Relaxed structures from a DFT study of interstitial B at the coincidence interface of Al3Sc(111) with Ta-terminated WC-type TaN(0001)

They can include metastable forms and reference structures, such as a clean host or a free molecule. Learned potentials proposed many of the starting structures, and made any amorphous part.

A periodic cell (Al54BN36Sc18Ta48), relaxed in r2SCAN with the first 36 atoms held:
157
Lattice="8.6688 5.0049 0 -8.6688 5.0049 0 -2.8896 1.6683 25.4146" pbc="T T T"
N -4.333 2.505 21.137
N -1.443 2.498 21.141
N -8.674 5.012 21.141
N -5.771 5.012 21.141
N -2.895 5.012 21.141
N 0.008 5.012 21.141
N 2.885 5.012 21.141
N -7.223 7.51 21.137
N -4.333 7.503 21.141
N -1.443 7.51 21.137
N 1.446 7.503 21.141
N -2.881 10.017 21.141
Ta -5.78 3.341 22.597
Ta -2.886 3.341 22.597
Ta -0.001 3.341 22.597
Ta -10.112 5.842 22.645
Ta -7.223 5.839 22.597
Ta -4.333 5.842 22.645
Ta -1.443 5.839 22.597
Ta 1.446 5.842 22.645
Ta 4.336 5.839 22.597
Ta -5.775 8.346 22.597
Ta -2.89 8.346 22.597
Ta 0.004 8.346 22.597
Al -1.443 2.571 24.921
Al -8.611 4.975 24.921
Al -5.834 4.975 24.921
Al -2.831 4.975 24.921
Al -0.055 4.975 24.921
Al 2.948 4.975 24.921
Al -4.333 7.576 24.921
Al 1.446 7.576 24.921
Al -2.945 9.98 24.921
Sc -4.333 2.505 25.113
Sc -7.223 7.51 25.113
Sc -1.443 7.51 25.113
Al -2.907 1.683 1.984
Al 0.021 1.682 1.984
Al -4.333 4.15 1.985
Al 1.446 4.15 1.985
Sc -7.222 4.173 1.953
Sc -1.443 4.173 1.963
Sc 4.336 4.173 1.953
Al -5.798 6.688 1.984
Al -2.869 6.687 1.984
Al -0.018 6.688 1.983
Al 2.911 6.687 1.984
Al -1.443 9.154 1.985
Sc -4.329 2.507 4.338
Sc 1.443 2.507 4.337
Sc -1.442 7.505 4.337
Al 1.448 7.518 4.35
Al -1.443 2.512 4.36
Al -8.661 5.004 4.35
Al -5.784 5.005 4.351
Al -2.881 5.005 4.36
Al -0.004 5.004 4.36
Al 2.9 5.005 4.351
Al 5.776 5.003 4.351
Al -4.332 7.518 4.35
Sc -1.442 0.833 6.712
Al -5.78 3.34 6.703
Al -2.875 3.346 6.732
Al -0.009 3.346 6.732
Al 2.896 3.341 6.703
Al -7.221 5.84 6.703
Sc -4.336 5.845 6.712
Al -1.442 5.829 6.733
Sc 1.453 5.845 6.711
Al 4.337 5.84 6.703
Al -2.89 8.347 6.703
Al 0.006 8.347 6.703
Al -0.001 1.657 9.054
Sc -7.222 4.175 9.085
Al -4.342 4.184 9.053
Al 1.458 4.184 9.053
Sc 4.338 4.174 9.085
Al -5.753 6.663 9.071
Al -2.901 6.68 9.054
Al 0.016 6.68 9.054
Al 2.869 6.663 9.07
Al 5.785 6.662 9.054
Al -1.442 9.206 9.071
Sc -1.443 4.174 9.235
Sc -4.329 2.506 11.331
Sc 1.444 2.506 11.332
Sc -1.442 7.504 11.333
Al -1.443 2.21 11.449
Al -3.148 5.156 11.448
Al 0.263 5.157 11.446
Al 5.735 4.949 11.581
Al -5.853 4.996 11.581
Al 2.966 4.996 11.581
Al -4.36 7.58 11.58
Al 1.474 7.58 11.58
Al 0.048 9.954 11.581
B -1.442 4.178 12.195
Ta -5.762 3.35 13.912
Ta -2.868 3.353 13.888
Ta -0.018 3.353 13.889
Ta -1.442 5.819 13.889
Ta -7.238 5.853 13.912
Ta -4.372 5.866 13.851
Ta 1.486 5.865 13.851
Ta 4.353 5.852 13.911
Ta -2.888 8.327 13.912
Ta 0.003 8.327 13.912
Ta -5.793 8.355 13.912
Ta -1.443 10.802 13.85
N -1.443 2.502 15.349
N -2.891 5.01 15.349
N 0.006 5.01 15.35
N -4.329 2.508 15.367
N -5.778 5.015 15.362
N 2.892 5.015 15.363
N -7.225 7.513 15.367
N -4.339 7.508 15.362
N -1.443 7.508 15.367
N 1.453 7.508 15.363
N -2.882 10.009 15.362
N -0.004 10.009 15.362
Ta -5.776 3.341 16.801
Ta -2.888 3.34 16.794
Ta 0.003 3.34 16.794
Ta -10.112 5.842 16.795
Ta -7.224 5.843 16.801
Ta -4.333 5.843 16.795
Ta -1.443 5.843 16.794
Ta 1.447 5.843 16.795
Ta 4.338 5.843 16.801
Ta -5.778 8.346 16.801
Ta -2.888 8.344 16.801
Ta 0.002 8.344 16.801
N -1.443 2.504 18.247
N -2.889 5.009 18.247
N 0.004 5.009 18.247
N -4.331 2.507 18.25
N -8.67 5.009 18.251
N -5.776 5.01 18.251
N 2.89 5.011 18.251
N -7.224 7.512 18.25
N -4.333 7.508 18.251
N -1.443 7.509 18.25
N 1.448 7.508 18.251
N -2.885 10.014 18.251
Ta -5.777 3.34 19.702
Ta -2.888 3.34 19.7
Ta 0.001 3.34 19.7
Ta -10.112 5.843 19.707
Ta -7.223 5.843 19.702
Ta -4.333 5.842 19.707
Ta -1.443 5.842 19.7
Ta 1.446 5.842 19.707
Ta 4.337 5.842 19.702
Ta -5.778 8.345 19.702
Ta -2.888 8.344 19.702
Ta 0.002 8.345 19.702

A periodic cell (Al54BN36Sc18Ta48), relaxed in r2SCAN with the first 36 atoms held:
157
Lattice="8.6688 5.0049 0 -8.6688 5.0049 0 -2.8896 1.6683 25.4146" pbc="T T T"
N -4.333 2.505 21.137
N -1.443 2.498 21.141
N -8.674 5.012 21.141
N -5.771 5.012 21.141
N -2.895 5.012 21.141
N 0.008 5.012 21.141
N 2.885 5.012 21.141
N -7.223 7.51 21.137
N -4.333 7.503 21.141
N -1.443 7.51 21.137
N 1.446 7.503 21.141
N -2.881 10.017 21.141
Ta -5.78 3.341 22.597
Ta -2.886 3.341 22.597
Ta -0.001 3.341 22.597
Ta -10.112 5.842 22.645
Ta -7.223 5.839 22.597
Ta -4.333 5.842 22.645
Ta -1.443 5.839 22.597
Ta 1.446 5.842 22.645
Ta 4.336 5.839 22.597
Ta -5.775 8.346 22.597
Ta -2.89 8.346 22.597
Ta 0.004 8.346 22.597
Al -1.443 2.571 24.921
Al -8.611 4.975 24.921
Al -5.834 4.975 24.921
Al -2.831 4.975 24.921
Al -0.055 4.975 24.921
Al 2.948 4.975 24.921
Al -4.333 7.576 24.921
Al 1.446 7.576 24.921
Al -2.945 9.98 24.921
Sc -4.333 2.505 25.113
Sc -7.223 7.51 25.113
Sc -1.443 7.51 25.113
Sc -7.217 4.177 1.945
Sc -1.438 4.176 1.945
Sc 4.341 4.176 1.943
Al -2.904 1.685 1.974
Al 0.025 1.685 1.973
Al -4.327 4.151 1.975
Al 1.452 4.151 1.974
Al -5.793 6.692 1.973
Al -2.863 6.69 1.974
Al -0.014 6.693 1.974
Al 2.917 6.691 1.975
Al -1.44 9.157 1.975
Sc -4.322 2.509 4.317
Al -1.435 2.517 4.334
Sc 1.454 2.509 4.311
Al -8.652 5.01 4.336
Al -5.772 5.009 4.335
Al -2.87 5.01 4.337
Al 0.006 5.012 4.335
Al 2.909 5.009 4.337
Al 5.782 5.009 4.336
Al -4.323 7.524 4.337
Sc -1.434 7.518 4.317
Al 1.457 7.524 4.336
Sc -1.433 0.844 6.687
Al -5.761 3.345 6.684
Al -2.872 3.343 6.692
Al 2.906 3.348 6.678
Al 0.01 3.353 6.675
Al -7.206 5.844 6.674
Sc -4.313 5.844 6.688
Al 4.347 5.842 6.69
Al -1.429 5.855 6.684
Sc 1.458 5.858 6.688
Al -2.884 8.354 6.689
Al 0.013 8.357 6.692
Al 0.015 1.679 9.002
Al 1.453 4.227 9.004
Al -5.73 6.656 9.003
Al -2.883 6.68 9.046
Al 2.897 6.679 9.046
Al -2.85 1.66 9.058
Sc -7.188 4.18 9.059
Al -4.301 4.191 9.053
Sc -1.421 4.202 9.058
Sc 4.328 4.17 9.086
Al 0.031 6.696 9.053
Al -1.434 9.22 9.058
Sc 1.532 2.555 11.21
Sc -4.329 2.504 11.334
Sc -1.443 7.514 11.334
Al -1.517 2.606 11.479
Al -5.747 4.993 11.536
Al 0.003 5.043 11.535
Al 0.051 9.9 11.48
Al -2.856 5.004 11.566
Al 2.933 5.007 11.571
Al 5.724 4.976 11.577
Al -4.313 7.549 11.571
Al 1.459 7.54 11.565
B 0.005 1.674 12.477
Ta -4.33 5.847 13.831
Ta 1.451 5.842 13.831
Ta -5.782 3.348 13.905
Ta -2.908 3.345 13.913
Ta -0.004 3.348 13.925
Ta -7.219 5.834 13.925
Ta -1.439 5.835 13.905
Ta 4.329 5.847 13.917
Ta -2.888 8.338 13.917
Ta -0.004 8.326 13.913
Ta -5.756 8.358 13.907
Ta -1.485 10.823 13.88
N -4.338 2.507 15.374
N -1.445 2.499 15.362
N -8.674 5.01 15.362
N -5.769 5.007 15.363
N -2.894 5.011 15.36
N 0.005 5.016 15.364
N 2.884 5.012 15.362
N -7.223 7.51 15.372
N -4.333 7.503 15.362
N -1.445 7.505 15.374
N 1.446 7.505 15.36
N -2.903 10.004 15.38
Ta -5.779 3.339 16.802
Ta -2.891 3.34 16.803
Ta 0 3.34 16.806
Ta -7.223 5.841 16.806
Ta -4.333 5.841 16.795
Ta -1.445 5.842 16.802
Ta 1.445 5.843 16.795
Ta 4.331 5.843 16.806
Ta -5.781 8.343 16.801
Ta -2.89 8.34 16.806
Ta 0 8.343 16.803
Ta -1.448 10.845 16.803
N -4.335 2.506 18.255
N -1.445 2.503 18.253
N -8.671 5.008 18.253
N -5.776 5.009 18.252
N -2.892 5.009 18.252
N 0.003 5.01 18.253
N 2.887 5.009 18.253
N -7.223 7.51 18.253
N -4.335 7.507 18.253
N -1.444 7.509 18.255
N 1.445 7.507 18.253
N -2.888 10.013 18.254
Ta -5.779 3.339 19.703
Ta -2.889 3.34 19.703
Ta 0.001 3.34 19.704
Ta -10.113 5.842 19.71
Ta -7.223 5.842 19.704
Ta -4.334 5.842 19.708
Ta -1.444 5.842 19.703
Ta 1.446 5.842 19.708
Ta 4.335 5.842 19.704
Ta -5.778 8.344 19.703
Ta -2.889 8.344 19.704
Ta 0.001 8.344 19.703

A periodic cell (Al54BN36Sc18Ta48), relaxed in r2SCAN with the first 36 atoms held:
157
Lattice="8.6688 5.0049 0 -8.6688 5.0049 0 -2.8896 1.6683 25.4146" pbc="T T T"
N -4.333 2.505 21.137
N -1.443 2.498 21.141
N -8.674 5.012 21.141
N -5.771 5.012 21.141
N -2.895 5.012 21.141
N 0.008 5.012 21.141
N 2.885 5.012 21.141
N -7.223 7.51 21.137
N -4.333 7.503 21.141
N -1.443 7.51 21.137
N 1.446 7.503 21.141
N -2.881 10.017 21.141
Ta -5.78 3.341 22.597
Ta -2.886 3.341 22.597
Ta -0.001 3.341 22.597
Ta -10.112 5.842 22.645
Ta -7.223 5.839 22.597
Ta -4.333 5.842 22.645
Ta -1.443 5.839 22.597
Ta 1.446 5.842 22.645
Ta 4.336 5.839 22.597
Ta -5.775 8.346 22.597
Ta -2.89 8.346 22.597
Ta 0.004 8.346 22.597
Al -1.443 2.571 24.921
Al -8.611 4.975 24.921
Al -5.834 4.975 24.921
Al -2.831 4.975 24.921
Al -0.055 4.975 24.921
Al 2.948 4.975 24.921
Al -4.333 7.576 24.921
Al 1.446 7.576 24.921
Al -2.945 9.98 24.921
Sc -4.333 2.505 25.113
Sc -7.223 7.51 25.113
Sc -1.443 7.51 25.113
Sc -7.208 4.18 1.945
Sc -1.429 4.182 1.945
Sc 4.349 4.183 1.945
Al -2.895 1.692 1.976
Al 0.035 1.689 1.973
Al -4.319 4.156 1.977
Al 1.461 4.157 1.978
Al -5.782 6.696 1.977
Al -2.856 6.697 1.973
Al -0.004 6.697 1.976
Al 2.923 6.694 1.975
Al -1.429 9.164 1.977
Sc -4.311 2.518 4.318
Al -1.415 2.523 4.335
Sc 1.476 2.51 4.315
Al -8.633 5.017 4.34
Al -5.755 5.015 4.343
Al -2.858 5.024 4.335
Al 0.022 5.02 4.33
Al 2.921 5.015 4.343
Al 5.798 5.024 4.343
Al -4.309 7.534 4.34
Sc -1.423 7.534 4.314
Al 1.468 7.531 4.342
Sc -1.409 0.868 6.706
Al -5.739 3.342 6.7
Al 0.057 3.342 6.656
Al -2.843 3.365 6.668
Al 2.931 3.353 6.696
Al -7.174 5.845 6.701
Sc -4.289 5.857 6.707
Al -1.413 5.89 6.656
Sc 1.462 5.851 6.697
Al 4.358 5.874 6.7
Al -2.864 8.384 6.701
Al 0.034 8.372 6.697
Al 0.067 1.675 9.032
Sc -1.283 4.266 8.995
Al -2.852 6.73 9.033
Al 2.873 6.665 9.024
Al -2.849 1.678 9.076
Sc -7.186 4.186 9.096
Al -4.306 4.205 9.075
Al 1.522 4.202 9.06
Sc 4.365 4.199 9.095
Al -5.7 6.669 9.088
Al 0.065 6.728 9.06
Al -1.41 9.248 9.087
B -2.831 3.373 10.309
Sc 1.465 2.495 11.341
Sc -1.443 7.531 11.341
Sc 4.175 7.417 11.402
Al -1.392 2.515 11.574
Al 2.9 4.931 11.59
Al -8.656 5.006 11.564
Al -5.842 4.984 11.601
Al -2.855 5.048 11.573
Al 0.011 5.013 11.582
Al 5.728 4.964 11.601
Al -4.328 7.521 11.563
Al 1.385 7.557 11.589
Ta -4.349 5.836 13.834
Ta 1.457 5.848 13.836
Ta -1.457 10.836 13.834
Ta -5.79 3.344 13.931
Ta -2.907 3.329 13.934
Ta -0.014 3.343 13.899
Ta -7.24 5.844 13.918
Ta -1.448 5.827 13.899
Ta 4.333 5.83 13.931
Ta -5.785 8.335 13.915
Ta -2.896 8.329 13.918
Ta -0.011 8.344 13.915
N -1.454 2.499 15.361
N -5.784 5.011 15.366
N -2.899 5.002 15.361
N 0.002 5.008 15.357
N 2.881 5.004 15.366
N -7.232 7.51 15.375
N -4.339 7.498 15.363
N -1.449 7.502 15.375
N 1.438 7.504 15.366
N 4.33 7.507 15.387
N -2.889 10.006 15.366
N -0.012 10.014 15.363
Ta -2.893 3.337 16.807
Ta -0.004 3.338 16.8
Ta -7.229 5.842 16.803
Ta -4.338 5.839 16.796
Ta -1.448 5.838 16.8
Ta 1.441 5.839 16.795
Ta 4.331 5.838 16.807
Ta -5.784 8.341 16.803
Ta -2.892 8.339 16.803
Ta -0.005 8.341 16.803
Ta 2.885 8.342 16.808
Ta -1.449 10.844 16.796
N -4.337 2.503 18.257
N -1.446 2.501 18.253
N -8.674 5.008 18.253
N -5.779 5.008 18.253
N -2.893 5.008 18.253
N 0 5.008 18.251
N 2.885 5.007 18.254
N -7.227 7.509 18.254
N -4.337 7.505 18.253
N -1.447 7.508 18.254
N 1.442 7.505 18.253
N -2.888 10.011 18.253
Ta -5.78 3.339 19.704
Ta -2.89 3.339 19.704
Ta 0 3.339 19.702
Ta -10.114 5.841 19.708
Ta -7.225 5.841 19.703
Ta -4.335 5.841 19.708
Ta -1.445 5.841 19.702
Ta 1.444 5.841 19.708
Ta 4.334 5.841 19.704
Ta -5.78 8.344 19.703
Ta -2.89 8.343 19.703
Ta 0 8.344 19.703

A periodic cell (Al54BN36Sc18Ta48), relaxed in r2SCAN with the first 36 atoms held:
157
Lattice="8.6688 5.0049 0 -8.6688 5.0049 0 -2.8896 1.6683 25.4146" pbc="T T T"
N -4.333 2.505 21.137
N -1.443 2.498 21.141
N -8.674 5.012 21.141
N -5.771 5.012 21.141
N -2.895 5.012 21.141
N 0.008 5.012 21.141
N 2.885 5.012 21.141
N -7.223 7.51 21.137
N -4.333 7.503 21.141
N -1.443 7.51 21.137
N 1.446 7.503 21.141
N -2.881 10.017 21.141
Ta -5.78 3.341 22.597
Ta -2.886 3.341 22.597
Ta -0.001 3.341 22.597
Ta -10.112 5.842 22.645
Ta -7.223 5.839 22.597
Ta -4.333 5.842 22.645
Ta -1.443 5.839 22.597
Ta 1.446 5.842 22.645
Ta 4.336 5.839 22.597
Ta -5.775 8.346 22.597
Ta -2.89 8.346 22.597
Ta 0.004 8.346 22.597
Al -1.443 2.571 24.921
Al -8.611 4.975 24.921
Al -5.834 4.975 24.921
Al -2.831 4.975 24.921
Al -0.055 4.975 24.921
Al 2.948 4.975 24.921
Al -4.333 7.576 24.921
Al 1.446 7.576 24.921
Al -2.945 9.98 24.921
Sc -4.333 2.505 25.113
Sc -7.223 7.51 25.113
Sc -1.443 7.51 25.113
Sc 1.447 9.152 1.943
Al 0.022 1.658 1.962
Al -4.332 4.122 1.967
Al 1.446 4.131 1.972
Sc -1.437 4.151 1.954
Sc 4.33 4.15 1.954
Al -5.798 6.664 1.961
Al -2.866 6.664 1.973
Al -0.016 6.664 1.983
Al 2.909 6.663 1.983
Al 5.759 6.664 1.974
Al -1.444 9.127 1.967
Al -1.44 2.474 4.33
Sc 1.447 2.451 4.289
Al -5.777 4.959 4.319
Al -2.869 4.969 4.334
Al 5.765 4.969 4.333
Al -4.335 7.48 4.331
Sc -1.457 7.477 4.315
Sc 4.351 7.477 4.315
Al 0.002 9.964 4.317
Al 0.017 4.973 4.366
Al 2.877 4.973 4.367
Al 1.446 7.456 4.361
Al 0.042 3.234 6.684
Al 2.849 3.236 6.688
Al -2.866 3.309 6.715
Al -7.22 5.769 6.656
Sc -4.319 5.799 6.663
Al -1.445 5.801 6.676
Al 4.339 5.801 6.676
Sc 7.214 5.797 6.662
Al -2.908 8.315 6.715
Al 0.007 8.328 6.655
Al 2.889 8.328 6.656
Sc 1.447 5.745 6.848
B 1.438 3.383 8.494
Al -0.213 6.869 8.927
Al 3.108 6.873 8.926
Al 0.049 1.617 8.962
Al -5.826 6.626 8.961
Al -2.82 1.693 9.058
Al -4.257 4.236 9.06
Sc -1.272 4.197 9.083
Sc 4.171 4.196 9.085
Al -2.954 6.698 9.059
Al -1.516 9.239 9.059
Sc 1.447 9.162 9.079
Al 1.449 5.095 9.668
Sc 1.447 2.618 11.201
Sc -4.315 2.548 11.35
Sc -1.461 7.552 11.35
Al -1.437 2.538 11.565
Al -8.629 5.042 11.565
Al -5.816 5.042 11.565
Al -2.879 5.017 11.564
Al 5.771 5.018 11.565
Al -4.339 7.543 11.565
Al 1.448 7.592 11.589
Al -0.146 4.992 11.708
Al 3.041 4.991 11.709
Ta -10.114 5.855 13.832
Ta -4.331 5.855 13.832
Ta 0.009 3.345 13.925
Ta -5.775 3.359 13.915
Ta -2.88 3.362 13.905
Ta -7.222 5.861 13.896
Ta -1.449 5.866 13.925
Ta 1.446 5.864 13.86
Ta 4.342 5.867 13.925
Ta -5.784 8.35 13.925
Ta -2.895 8.366 13.905
Ta 0 8.364 13.916
N -4.33 2.523 15.377
N -1.444 2.512 15.362
N -8.67 5.024 15.357
N -5.775 5.024 15.357
N -2.893 5.023 15.364
N 0.004 5.021 15.368
N 2.889 5.021 15.368
N -7.222 7.518 15.381
N -4.332 7.517 15.362
N -1.446 7.528 15.377
N 1.447 7.523 15.365
N -2.882 10.028 15.364
Ta -5.777 3.35 16.803
Ta -2.888 3.349 16.802
Ta 0.001 3.348 16.805
Ta -10.111 5.852 16.794
Ta -7.222 5.851 16.799
Ta -4.333 5.852 16.794
Ta -1.444 5.853 16.806
Ta 1.447 5.852 16.799
Ta 4.337 5.853 16.806
Ta -5.777 8.354 16.805
Ta -2.888 8.354 16.803
Ta 0.001 8.355 16.803
N -4.332 2.513 18.255
N -1.443 2.509 18.253
N -8.669 5.016 18.252
N -5.775 5.016 18.252
N -2.891 5.016 18.253
N 0.004 5.016 18.254
N 2.889 5.016 18.254
N -7.222 7.516 18.254
N -4.332 7.514 18.253
N -1.444 7.518 18.255
N 1.447 7.515 18.253
N -2.885 10.021 18.253
Ta -5.778 3.343 19.703
Ta -2.888 3.343 19.703
Ta 0.002 3.343 19.703
Ta -10.112 5.846 19.707
Ta -7.222 5.845 19.702
Ta -4.333 5.846 19.707
Ta -1.443 5.846 19.703
Ta 1.447 5.846 19.709
Ta 4.337 5.846 19.703
Ta -5.778 8.348 19.704
Ta -2.888 8.348 19.703
Ta 0.002 8.348 19.703

A periodic cell (Al54BN36Sc18Ta48), relaxed in r2SCAN with the first 36 atoms held:
157
Lattice="8.6688 5.0049 0 -8.6688 5.0049 0 -2.8896 1.6683 25.4146" pbc="T T T"
N -4.333 2.505 21.137
N -1.443 2.498 21.141
N -8.674 5.012 21.141
N -5.771 5.012 21.141
N -2.895 5.012 21.141
N 0.008 5.012 21.141
N 2.885 5.012 21.141
N -7.223 7.51 21.137
N -4.333 7.503 21.141
N -1.443 7.51 21.137
N 1.446 7.503 21.141
N -2.881 10.017 21.141
Ta -5.78 3.341 22.597
Ta -2.886 3.341 22.597
Ta -0.001 3.341 22.597
Ta -10.112 5.842 22.645
Ta -7.223 5.839 22.597
Ta -4.333 5.842 22.645
Ta -1.443 5.839 22.597
Ta 1.446 5.842 22.645
Ta 4.336 5.839 22.597
Ta -5.775 8.346 22.597
Ta -2.89 8.346 22.597
Ta 0.004 8.346 22.597
Al -1.443 2.571 24.921
Al -8.611 4.975 24.921
Al -5.834 4.975 24.921
Al -2.831 4.975 24.921
Al -0.055 4.975 24.921
Al 2.948 4.975 24.921
Al -4.333 7.576 24.921
Al 1.446 7.576 24.921
Al -2.945 9.98 24.921
Sc -4.333 2.505 25.113
Sc -7.223 7.51 25.113
Sc -1.443 7.51 25.113
Sc -7.226 4.174 1.946
Sc -1.444 4.174 1.947
Sc 4.335 4.178 1.946
Al -2.91 1.685 1.975
Al 0.02 1.684 1.976
Al -4.336 4.148 1.972
Al 1.444 4.151 1.978
Al -5.803 6.692 1.97
Al -2.867 6.691 1.97
Al -0.02 6.69 1.974
Al 2.909 6.688 1.976
Al -1.444 9.157 1.977
Sc -4.335 2.511 4.32
Al -1.441 2.51 4.336
Sc 1.446 2.506 4.324
Al -8.668 5.005 4.338
Al -5.787 5.006 4.325
Al -2.884 5.006 4.325
Al 0 5.003 4.337
Al 2.895 5.012 4.34
Al 5.775 5.015 4.335
Al -4.335 7.522 4.324
Sc -1.448 7.511 4.321
Al 1.44 7.513 4.336
Sc -4.337 5.846 6.633
Sc -1.444 0.842 6.705
Al -2.871 3.346 6.674
Al 0.006 3.338 6.705
Al 2.9 3.356 6.679
Al -7.233 5.829 6.678
Al -1.437 5.825 6.672
Sc 1.444 5.844 6.706
Al 4.333 5.86 6.701
Al -0.013 8.34 6.702
Al -2.908 8.37 6.667
Al 2.862 8.35 6.669
Al -4.347 4.087 8.94
Al -2.809 6.74 8.923
Al -5.83 6.705 8.974
Al -2.874 1.666 9.062
Al -0.019 1.667 9.064
Sc -1.432 4.169 9.087
Al 1.443 4.191 9.063
Sc 4.332 4.209 9.078
Al 0.016 6.668 9.061
Al 2.868 6.666 9.066
Al -1.448 9.205 9.063
Sc 1.412 9.164 9.075
B -4.264 5.828 10.32
Sc -4.334 2.518 11.337
Sc 1.444 2.505 11.342
Sc -1.463 7.499 11.334
Al -1.428 2.521 11.57
Al -5.897 4.944 11.635
Al -0.006 4.986 11.572
Al 2.916 5.014 11.567
Al 5.751 5.011 11.571
Al 1.428 7.535 11.569
Al -4.339 7.656 11.644
Al 0.011 9.984 11.569
Al -2.74 4.919 11.672
Ta -10.111 5.841 13.834
Ta 1.448 5.842 13.833
Ta -5.771 3.336 13.917
Ta -2.891 3.332 13.924
Ta -0.005 3.344 13.909
Ta -7.222 5.849 13.917
Ta -4.331 5.841 13.868
Ta -1.438 5.849 13.924
Ta 4.336 5.833 13.907
Ta -5.783 8.342 13.919
Ta -2.88 8.342 13.919
Ta 0.009 8.349 13.907
N -4.333 2.502 15.378
N -1.441 2.5 15.364
N -8.67 5.01 15.361
N -5.771 5.011 15.366
N -2.892 5.01 15.369
N 0.008 5.01 15.364
N 2.887 5.009 15.362
N -7.224 7.511 15.377
N -4.332 7.504 15.367
N -1.44 7.512 15.379
N 1.448 7.505 15.361
N -2.883 10.015 15.361
Ta -5.776 3.338 16.804
Ta -2.888 3.338 16.806
Ta 0.002 3.339 16.803
Ta -10.111 5.842 16.795
Ta -7.222 5.843 16.804
Ta -4.332 5.842 16.801
Ta -1.442 5.843 16.806
Ta 1.447 5.842 16.795
Ta 4.337 5.841 16.802
Ta -5.778 8.344 16.805
Ta -2.886 8.344 16.805
Ta 0.003 8.345 16.802
N -4.332 2.504 18.255
N -1.442 2.502 18.253
N -8.669 5.01 18.252
N -5.775 5.009 18.254
N -2.889 5.009 18.255
N 0.005 5.009 18.253
N 2.889 5.01 18.252
N -7.222 7.511 18.254
N -4.332 7.508 18.254
N -1.442 7.511 18.255
N 1.447 7.507 18.252
N -2.885 10.014 18.252
Ta -5.777 3.339 19.704
Ta -2.888 3.339 19.704
Ta 0.002 3.34 19.703
Ta -10.112 5.842 19.708
Ta -7.222 5.842 19.703
Ta -4.332 5.842 19.709
Ta -1.443 5.842 19.704
Ta 1.447 5.842 19.708
Ta 4.336 5.842 19.703
Ta -5.777 8.345 19.704
Ta -2.888 8.345 19.704
Ta 0.002 8.345 19.703
